Relaxed structures: Im-3m Mo(110) on P63/mmc Er(0001)

8 cells of Mo(110) on 5 of Er(0001), with [001] along [1-100]; the film is strained by +0.2% and −1.9% in the plane and +0.6% along its normal. The learned potential PET-MAD placed the film on the substrate, for up to three pairs of terminations. DFT then relaxed up to 6 Å on each side of the interface, with the rest of the substrate held and the rest of the film rigid, and the same atoms of each slab alone.

The interface (Er25Mo48), relaxed in r2SCAN+rVV10:
73
Lattice="0 6.1808 0 -8.9212 -3.0904 0 0 0 38.4" pbc="T T F"
Er -7.136 -2.074 6.615
Er -5.352 1.017 6.615
Er -1.784 1.017 6.615
Er -3.568 4.107 6.615
Er 0 4.107 6.615
Er -5.352 -1.033 9.388
Er -7.136 2.058 9.388
Er -3.568 2.058 9.388
Er 0.001 2.057 9.388
Er -1.784 5.148 9.388
Er -7.137 -2.06 12.276
Er -5.353 1.03 12.276
Er -1.784 1.03 12.276
Er -3.568 4.121 12.276
Er 0 4.12 12.276
Er -8.913 -1.046 15.045
Er -7.139 2.043 15.038
Er -3.565 2.043 15.024
Er -1.789 5.134 15.032
Er -5.348 -1.066 15.063
Er -1.78 1.05 17.919
Er -0.045 4.221 17.931
Er -7.163 -2.125 17.975
Er -5.34 1.19 17.954
Er -3.536 4.053 17.956
Mo -7.373 1.818 20.446
Mo -0.655 0.199 20.483
Mo -3.012 1.852 20.471
Mo -5.196 3.331 20.458
Mo -0.768 3.277 20.512
Mo -2.894 4.956 20.539
Mo -7.431 -1.244 20.599
Mo -5.163 0.201 20.576
Mo -5.17 -1.283 22.721
Mo -7.415 0.249 22.72
Mo -2.932 0.245 22.71
Mo -5.178 1.803 22.714
Mo -0.734 1.807 22.709
Mo -7.407 3.337 22.721
Mo -2.952 3.339 22.713
Mo -0.706 4.892 22.71
Mo -7.41 -1.289 24.942
Mo -5.174 0.247 24.942
Mo -0.712 0.246 24.946
Mo -2.953 1.804 24.946
Mo -0.719 3.334 24.945
Mo -2.942 4.895 24.943
Mo -7.407 1.803 24.95
Mo -5.177 3.337 24.951
Mo -5.177 -1.294 27.178
Mo -7.407 0.252 27.178
Mo -2.947 0.252 27.178
Mo -5.177 1.797 27.178
Mo -0.716 1.797 27.178
Mo -7.407 3.342 27.178
Mo -2.947 3.342 27.178
Mo -0.716 4.887 27.178
Mo -7.406 -1.297 29.415
Mo -5.176 0.248 29.415
Mo -0.716 0.248 29.415
Mo -7.406 1.794 29.415
Mo -2.946 1.794 29.415
Mo -5.176 3.339 29.415
Mo -0.716 3.339 29.415
Mo -2.946 4.884 29.415
Mo -5.179 -1.295 31.557
Mo -7.409 0.25 31.557
Mo -2.948 0.25 31.557
Mo -5.179 1.796 31.557
Mo -0.718 1.796 31.557
Mo -7.409 3.341 31.557
Mo -2.948 3.341 31.557
Mo -0.718 4.886 31.557

The strained slab of Im-3m Mo(110) alone (Mo48), relaxed in r2SCAN+rVV10:
48
Lattice="0 6.1808 0 -8.9212 -3.0904 0 0 0 24" pbc="T T F"
Mo -7.41 -1.304 6.511
Mo -5.18 0.241 6.511
Mo -0.719 0.242 6.511
Mo -7.41 1.787 6.511
Mo -2.95 1.787 6.511
Mo -5.18 3.332 6.511
Mo -0.719 3.332 6.511
Mo -2.95 4.877 6.511
Mo -5.18 -1.303 8.637
Mo -7.41 0.242 8.637
Mo -2.95 0.242 8.637
Mo -5.18 1.787 8.637
Mo -0.72 1.787 8.637
Mo -7.41 3.333 8.637
Mo -2.95 3.333 8.637
Mo -0.72 4.878 8.637
Mo -7.41 -1.303 10.878
Mo -5.179 0.242 10.878
Mo -0.719 0.242 10.878
Mo -7.41 1.787 10.878
Mo -2.949 1.787 10.878
Mo -5.179 3.333 10.878
Mo -0.719 3.333 10.878
Mo -2.949 4.878 10.878
Mo -5.18 -1.303 13.112
Mo -7.41 0.243 13.112
Mo -2.949 0.243 13.112
Mo -5.18 1.788 13.112
Mo -0.719 1.788 13.112
Mo -7.41 3.333 13.112
Mo -2.949 3.333 13.112
Mo -0.719 4.878 13.112
Mo -7.409 -1.306 15.349
Mo -5.179 0.239 15.349
Mo -0.718 0.239 15.349
Mo -7.409 1.785 15.349
Mo -2.949 1.785 15.349
Mo -5.179 3.33 15.349
Mo -0.718 3.33 15.349
Mo -2.949 4.875 15.349
Mo -5.181 -1.304 17.491
Mo -7.412 0.241 17.491
Mo -2.951 0.241 17.491
Mo -5.181 1.787 17.491
Mo -0.721 1.787 17.491
Mo -7.412 3.332 17.491
Mo -2.951 3.332 17.491
Mo -0.721 4.877 17.491
